Relaxed structures: Pm-3m ScPt3(100) on I4/m Ti4O5(001)

5 cells of ScPt3(100) on 2 of Ti4O5(001), with [02-1] along [110]; the film is strained by +4.9% and +4.9% in the plane and −5.0% along its normal. The learned potential PET-MAD placed the film on the substrate, for up to three pairs of terminations. DFT then relaxed up to 6 Å on each side of the interface, with the rest of the substrate held and the rest of the film rigid, and the same atoms of each slab alone.

The interface (60 O, 45 Pt, 15 Sc and 48 Ti atoms), relaxed in r2SCAN+rVV10:
168
Lattice="6.5905 6.5905 0 -6.5905 6.5905 0 0 0 35.84" pbc="T T F"
O -0.625 2.101 6.706
O 3.282 3.294 6.695
O 0.589 4.484 6.696
O -2.086 5.875 6.699
O 4.505 5.875 6.699
O -4.528 7.3 6.696
O 2.063 7.3 6.696
O -0.624 8.691 6.706
O 3.282 9.884 6.695
O 0.589 11.074 6.696
Ti 1.371 2.575 6.94
Ti -1.396 4.013 6.941
Ti 1.371 9.165 6.94
Ti -1.396 10.604 6.941
Ti -4.127 5.297 6.966
Ti 2.463 5.297 6.966
Ti -2.495 7.865 6.962
Ti 4.095 7.865 6.962
Ti -0.79 1.863 8.79
Ti 0.771 4.711 8.78
Ti -1.912 6.03 8.78
Ti 4.679 6.03 8.78
Ti -4.697 7.155 8.781
Ti 1.893 7.155 8.781
Ti -0.79 8.453 8.79
Ti 0.771 11.301 8.78
O 1.233 2.61 8.871
O -1.255 3.976 8.87
O -0.007 6.585 8.867
O 6.583 6.585 8.867
O -2.786 7.953 8.946
O 3.804 7.953 8.946
O 1.233 9.201 8.871
O -1.255 10.566 8.87
O -3.829 5.234 8.953
O 2.761 5.234 8.953
O -0.589 2.01 10.908
O 0.578 4.576 10.907
O -2.061 5.95 10.921
O 4.529 5.95 10.921
O -4.538 7.228 10.921
O 2.053 7.228 10.921
O -0.589 8.6 10.908
O 0.578 11.166 10.907
Ti 1.41 2.635 10.96
O 3.292 3.291 10.979
Ti -1.42 3.954 10.961
Ti -4.037 5.154 10.962
Ti 2.553 5.154 10.962
Ti -2.561 8.016 10.951
Ti 4.03 8.016 10.951
Ti 1.41 9.225 10.96
O 3.292 9.881 10.979
Ti -1.42 10.544 10.961
Ti -0.742 1.894 12.979
O 1.251 2.669 13.004
O -1.266 3.899 13.013
Ti 0.721 4.702 13.025
O -3.883 5.285 12.954
O 2.7 5.312 12.999
Ti -1.853 5.874 12.966
Ti 4.72 5.863 13.022
O 0.005 6.575 12.99
O 6.561 6.603 12.992
Ti -4.735 7.247 13.019
Ti 1.865 7.285 13.002
O -2.724 7.825 13.001
O 3.888 7.848 12.995
Ti -0.742 8.431 12.968
O 1.247 9.274 12.957
O -1.262 10.471 12.993
Ti 0.709 11.328 12.995
O -0.62 2.095 15.009
O 3.293 3.292 15.019
Ti -4.092 5.259 14.98
O -2.13 5.951 14.951
O 2.11 7.194 15.017
O -0.649 8.603 15.017
Ti 1.403 9.098 14.981
O 3.251 9.901 15.019
O 0.617 11.053 15.016
Ti 1.37 2.593 15.11
Ti -1.437 4.008 15.096
O 0.61 4.542 15.138
Ti 2.576 5.199 15.061
O 4.543 5.942 15.098
O -4.58 7.246 15.114
Ti -2.598 7.961 15.103
Ti 4.052 8.011 15.054
Ti -1.392 10.57 15.052
O -2.511 7.843 16.947
O 1.148 9.047 16.924
O 1.282 2.682 16.996
O -4.164 5.372 16.971
O 2.685 5.441 17.012
O 3.981 7.853 17.004
O -1.134 10.457 16.978
O -1.433 4.074 17.059
O 0.286 6.601 17.131
O -0.012 12.866 17.142
Ti -0.707 8.2 17.448
Ti 0.693 4.696 17.522
Ti 4.721 5.767 17.472
Ti -5.123 7.344 17.565
Ti 0.766 10.924 17.691
Ti 2.084 7.362 17.765
Ti -2.689 5.17 18.198
Ti -1.805 2.407 18.482
Pt 2.657 9.868 19.473
Pt 0.433 1.753 19.687
Pt 4.307 6.888 19.718
Pt -2.308 7.12 19.69
Pt 0.192 8.528 19.728
Pt -0.889 11.151 19.738
Pt 3.015 3.168 19.817
Pt -0.574 4.462 19.755
Pt 1.796 5.804 19.769
Pt -4.913 5.872 19.753
Pt -1.665 2.503 21.479
Sc -2.88 5.099 21.56
Pt -0.278 6.493 21.58
Sc 2.341 7.853 21.597
Pt 1.044 10.414 21.641
Sc 1.139 3.742 21.696
Pt 3.672 5.118 21.696
Sc 6.314 6.469 21.672
Pt -4.21 7.776 21.653
Sc -1.658 9.139 21.671
Pt -0.94 4.463 23.441
Pt 0.35 1.854 23.492
Pt -4.863 5.801 23.479
Pt 1.669 5.831 23.484
Pt -2.236 7.077 23.487
Pt 4.31 7.145 23.458
Pt 0.381 8.44 23.489
Pt 3.033 9.766 23.478
Pt -0.923 11.075 23.51
Pt 3.024 3.147 23.557
Pt -1.594 2.507 25.366
Sc 1.034 3.824 25.352
Sc -2.92 5.142 25.352
Pt 3.678 5.143 25.366
Pt -0.276 6.461 25.366
Sc 6.306 6.46 25.352
Pt -4.23 7.779 25.366
Sc 2.352 7.778 25.352
Sc -1.602 9.097 25.352
Pt 1.042 10.416 25.366
Pt 0.383 1.846 27.279
Pt 3.014 3.169 27.279
Pt -0.94 4.487 27.279
Pt -4.894 5.805 27.279
Pt 1.701 5.8 27.279
Pt -2.254 7.118 27.279
Pt 4.333 7.123 27.279
Pt 0.378 8.441 27.279
Pt 3.019 9.754 27.279
Pt -0.936 11.072 27.279
Pt -1.595 2.507 29.083
Sc 1.034 3.824 29.117
Sc -2.92 5.142 29.117
Pt 3.677 5.144 29.083
Pt -0.277 6.462 29.083
Sc 6.307 6.46 29.117
Pt -4.232 7.78 29.083
Sc 2.352 7.778 29.117
Sc -1.602 9.096 29.117
Pt 1.041 10.416 29.083

The strained slab of Pm-3m ScPt3(100) alone (45 Pt and 15 Sc atoms), relaxed in r2SCAN+rVV10:
60
Lattice="6.5905 6.5905 0 -6.5905 6.5905 0 0 0 22.4" pbc="T T F"
Pt 0.407 2.033 6.573
Pt 3.043 3.351 6.573
Pt -0.912 4.669 6.573
Pt -4.865 5.987 6.573
Pt 1.725 5.987 6.573
Pt -2.229 7.304 6.573
Pt 4.361 7.305 6.573
Pt 0.406 8.623 6.573
Pt 3.043 9.941 6.573
Pt -0.911 11.259 6.573
Sc 1.065 4.01 8.287
Sc -2.889 5.327 8.288
Sc 6.338 6.646 8.287
Sc 2.383 7.964 8.287
Sc -1.571 9.282 8.287
Pt -1.57 2.692 8.361
Pt 3.702 5.328 8.361
Pt -0.252 6.646 8.361
Pt -4.206 7.964 8.361
Pt 1.066 10.6 8.361
Pt 0.408 2.032 10.214
Pt 3.042 3.352 10.214
Pt -0.912 4.67 10.214
Pt -4.867 5.988 10.214
Pt 1.726 5.986 10.214
Pt -2.228 7.304 10.214
Pt 4.36 7.306 10.214
Pt 0.406 8.624 10.214
Pt 3.044 9.94 10.214
Pt -0.91 11.258 10.214
Pt -1.567 2.692 12.075
Sc 1.062 4.009 12.06
Sc -2.893 5.327 12.06
Pt 3.706 5.328 12.075
Pt -0.248 6.646 12.075
Sc 6.334 6.645 12.06
Pt -4.203 7.964 12.075
Sc 2.38 7.963 12.06
Sc -1.575 9.281 12.06
Pt 1.069 10.6 12.075
Pt 0.41 2.03 13.987
Pt 3.042 3.354 13.988
Pt -0.912 4.672 13.988
Pt -4.867 5.99 13.988
Pt 1.728 5.985 13.987
Pt -2.226 7.303 13.987
Pt 4.36 7.308 13.988
Pt 0.406 8.626 13.988
Pt 3.046 9.939 13.987
Pt -0.908 11.257 13.987
Pt -1.568 2.692 15.791
Sc 1.062 4.008 15.826
Sc -2.893 5.327 15.826
Pt 3.704 5.328 15.791
Pt -0.25 6.646 15.791
Sc 6.334 6.645 15.826
Pt -4.204 7.965 15.791
Sc 2.38 7.963 15.826
Sc -1.574 9.281 15.826
Pt 1.068 10.601 15.791

The interface (60 O, 45 Pt, 15 Sc and 48 Ti atoms), relaxed in r2SCAN+rVV10:
168
Lattice="6.5905 6.5905 0 -6.5905 6.5905 0 0 0 35.84" pbc="T T F"
O -0.625 2.101 6.922
O 3.282 3.294 6.911
O 0.589 4.484 6.912
O -2.086 5.875 6.915
O 4.505 5.875 6.915
O -4.528 7.3 6.912
O 2.063 7.3 6.912
O -0.624 8.691 6.922
O 3.282 9.884 6.911
O 0.589 11.074 6.912
Ti 1.371 2.575 7.156
Ti -1.396 4.013 7.157
Ti -4.127 5.297 7.182
Ti 2.463 5.297 7.182
Ti -2.495 7.865 7.178
Ti 4.095 7.865 7.178
Ti 1.371 9.165 7.156
Ti -1.396 10.604 7.157
Ti -0.79 1.863 9.006
Ti 0.771 4.711 8.996
Ti -1.912 6.03 8.996
Ti 4.679 6.03 8.996
Ti -4.697 7.155 8.997
Ti 1.893 7.155 8.997
Ti -0.79 8.453 9.006
Ti 0.771 11.301 8.996
O 1.233 2.61 9.087
O -1.255 3.976 9.086
O -0.007 6.585 9.083
O 6.583 6.585 9.083
O 1.233 9.201 9.087
O -1.255 10.566 9.086
O -3.829 5.234 9.169
O 2.761 5.234 9.169
O -2.786 7.953 9.162
O 3.804 7.953 9.162
O -0.589 2.01 11.124
O 0.578 4.576 11.123
O -2.061 5.95 11.137
O 4.529 5.95 11.137
O -4.538 7.228 11.137
O 2.053 7.228 11.137
O -0.589 8.6 11.124
O 0.578 11.166 11.123
Ti 1.41 2.635 11.176
O 3.292 3.291 11.195
Ti -1.42 3.954 11.177
Ti -4.037 5.154 11.178
Ti 2.553 5.154 11.178
Ti -2.561 8.016 11.167
Ti 4.03 8.016 11.167
Ti 1.41 9.225 11.176
O 3.292 9.881 11.195
Ti -1.42 10.544 11.177
Ti -0.751 1.876 13.188
O 1.24 2.689 13.18
Ti 0.719 4.72 13.195
O -3.877 5.332 13.184
Ti -1.859 5.9 13.222
Ti 4.728 5.875 13.196
O 0 6.585 13.226
O 6.587 6.587 13.21
Ti -4.737 7.298 13.197
Ti 1.857 7.279 13.224
O -2.711 7.847 13.242
O 3.872 7.842 13.177
Ti -0.721 8.449 13.203
O -1.245 10.483 13.181
Ti 0.745 11.298 13.185
O -1.253 3.912 13.256
O 2.705 5.328 13.25
O 1.248 9.265 13.254
Ti 1.427 2.579 15.191
Ti -4.013 5.155 15.193
O 4.53 5.941 15.248
O -4.534 7.23 15.248
Ti 4.011 8.012 15.19
Ti -1.432 10.593 15.191
O -0.647 2.052 15.256
O 0.606 4.506 15.312
O -2.079 5.975 15.316
O 2.077 7.195 15.317
O -0.609 8.666 15.314
O -3.298 9.88 15.276
O 3.295 9.879 15.281
O 0.644 11.12 15.255
Ti -1.406 3.999 15.383
Ti 2.581 5.182 15.373
Ti -2.583 7.988 15.363
Ti 1.403 9.174 15.38
O -0.001 6.585 16.884
O 1.096 2.53 17.048
O -1.099 10.641 17.047
O -4.053 5.494 17.051
O 4.051 7.678 17.051
O -1.303 3.927 17.504
Ti 0.663 4.718 17.466
O 2.657 5.285 17.501
Ti -1.869 5.924 17.467
Ti 1.867 7.25 17.468
O -2.659 7.887 17.497
Ti -0.665 8.453 17.467
O 1.3 9.245 17.502
Ti -0.781 1.941 17.64
Ti 4.64 5.807 17.645
Ti -4.644 7.364 17.645
Ti 0.776 11.231 17.639
O -0.002 13.177 17.635
Pt 1.192 2.573 19.745
Sc -1.389 3.96 19.747
Sc 2.624 5.198 19.747
Pt -4.014 5.396 19.746
Pt -0.002 6.588 19.652
Pt 4.01 7.779 19.747
Sc -2.629 7.977 19.746
Sc 1.385 9.215 19.748
Pt -1.196 10.601 19.745
Sc -0.002 13.177 19.905
Pt -0.709 2.006 21.642
Pt 0.642 4.62 21.561
Pt -1.968 5.943 21.561
Pt 4.579 5.88 21.643
Pt 1.964 7.232 21.561
Pt -4.583 7.295 21.643
Pt -0.646 8.554 21.561
Pt -3.297 9.882 21.553
Pt 3.294 9.882 21.553
Pt 0.706 11.168 21.642
Pt 1.311 2.647 23.493
Sc -1.327 3.973 23.49
Pt -3.942 5.274 23.493
Sc 2.612 5.261 23.49
Pt -0.002 6.587 23.486
Sc -2.615 7.913 23.49
Pt 3.938 7.9 23.493
Sc 1.324 9.201 23.491
Pt -1.315 10.528 23.493
Sc -0.001 13.178 23.502
Pt -0.661 1.973 25.349
Pt 0.658 4.61 25.349
Pt -1.979 5.927 25.349
Pt 4.612 5.928 25.349
Pt -4.614 7.247 25.349
Pt 1.975 7.245 25.349
Pt -0.66 8.565 25.349
Pt -3.298 9.881 25.349
Pt 3.294 9.883 25.349
Pt 0.657 11.199 25.349
Pt 1.314 2.632 27.211
Pt -3.958 5.268 27.211
Pt -0.004 6.586 27.211
Pt 3.95 7.904 27.211
Pt -1.322 10.541 27.211
Sc -0.001 -0.001 27.284
Sc -1.319 3.954 27.284
Sc 2.636 5.272 27.284
Sc -2.637 7.908 27.284
Sc 1.318 9.226 27.284
Pt -0.662 1.975 28.997
Pt -3.294 3.293 28.996
Pt 3.292 3.293 28.997
Pt 0.661 4.611 28.996
Pt -1.98 5.929 28.997
Pt 4.615 5.929 28.996
Pt -4.612 7.247 28.996
Pt 1.974 7.247 28.997
Pt -0.657 8.565 28.996
Pt 0.656 11.201 28.997

The strained slab of Pm-3m ScPt3(100) alone (45 Pt and 15 Sc atoms), relaxed in r2SCAN+rVV10:
60
Lattice="6.5905 6.5905 0 -6.5905 6.5905 0 0 0 22.4" pbc="T T F"
Sc -0.01 0.013 6.631
Sc -1.328 3.967 6.631
Sc 2.626 5.285 6.631
Sc -2.646 7.922 6.631
Sc 1.308 9.24 6.631
Pt 1.309 2.651 6.659
Pt -3.963 5.287 6.659
Pt -0.009 6.605 6.659
Pt 3.945 7.923 6.659
Pt -1.327 10.559 6.659
Pt -0.668 1.991 8.424
Pt -3.305 3.309 8.423
Pt 3.286 3.309 8.424
Pt 0.649 4.628 8.423
Pt -1.986 5.945 8.424
Pt 4.604 5.946 8.423
Pt -4.623 7.264 8.423
Pt 1.968 7.263 8.424
Pt -0.669 8.582 8.423
Pt 0.65 11.218 8.424
Sc -0.009 0.014 10.33
Pt 1.309 2.65 10.315
Sc -1.327 3.968 10.33
Pt -3.964 5.287 10.315
Sc 2.627 5.286 10.33
Pt -0.01 6.605 10.315
Sc -2.645 7.922 10.33
Pt 3.945 7.923 10.315
Sc 1.309 9.24 10.33
Pt -1.328 10.559 10.315
Pt -0.669 1.99 12.177
Pt -3.304 3.31 12.176
Pt 3.285 3.308 12.177
Pt 0.651 4.628 12.176
Pt -1.987 5.944 12.177
Pt 4.605 5.946 12.176
Pt -4.622 7.264 12.176
Pt 1.967 7.263 12.177
Pt -0.668 8.582 12.176
Pt 0.649 11.217 12.177
Pt 1.307 2.649 14.039
Pt -3.966 5.286 14.039
Pt -0.012 6.604 14.039
Pt 3.943 7.922 14.039
Pt -1.33 10.558 14.039
Sc -0.008 0.017 14.112
Sc -1.326 3.971 14.112
Sc 2.628 5.289 14.112
Sc -2.644 7.925 14.112
Sc 1.31 9.243 14.112
Pt -0.669 1.992 15.824
Pt -3.301 3.31 15.824
Pt 3.285 3.31 15.824
Pt 0.653 4.628 15.824
Pt -1.988 5.947 15.824
Pt 4.607 5.946 15.824
Pt -4.619 7.264 15.824
Pt 1.967 7.265 15.824
Pt -0.665 8.582 15.824
Pt 0.649 11.219 15.824
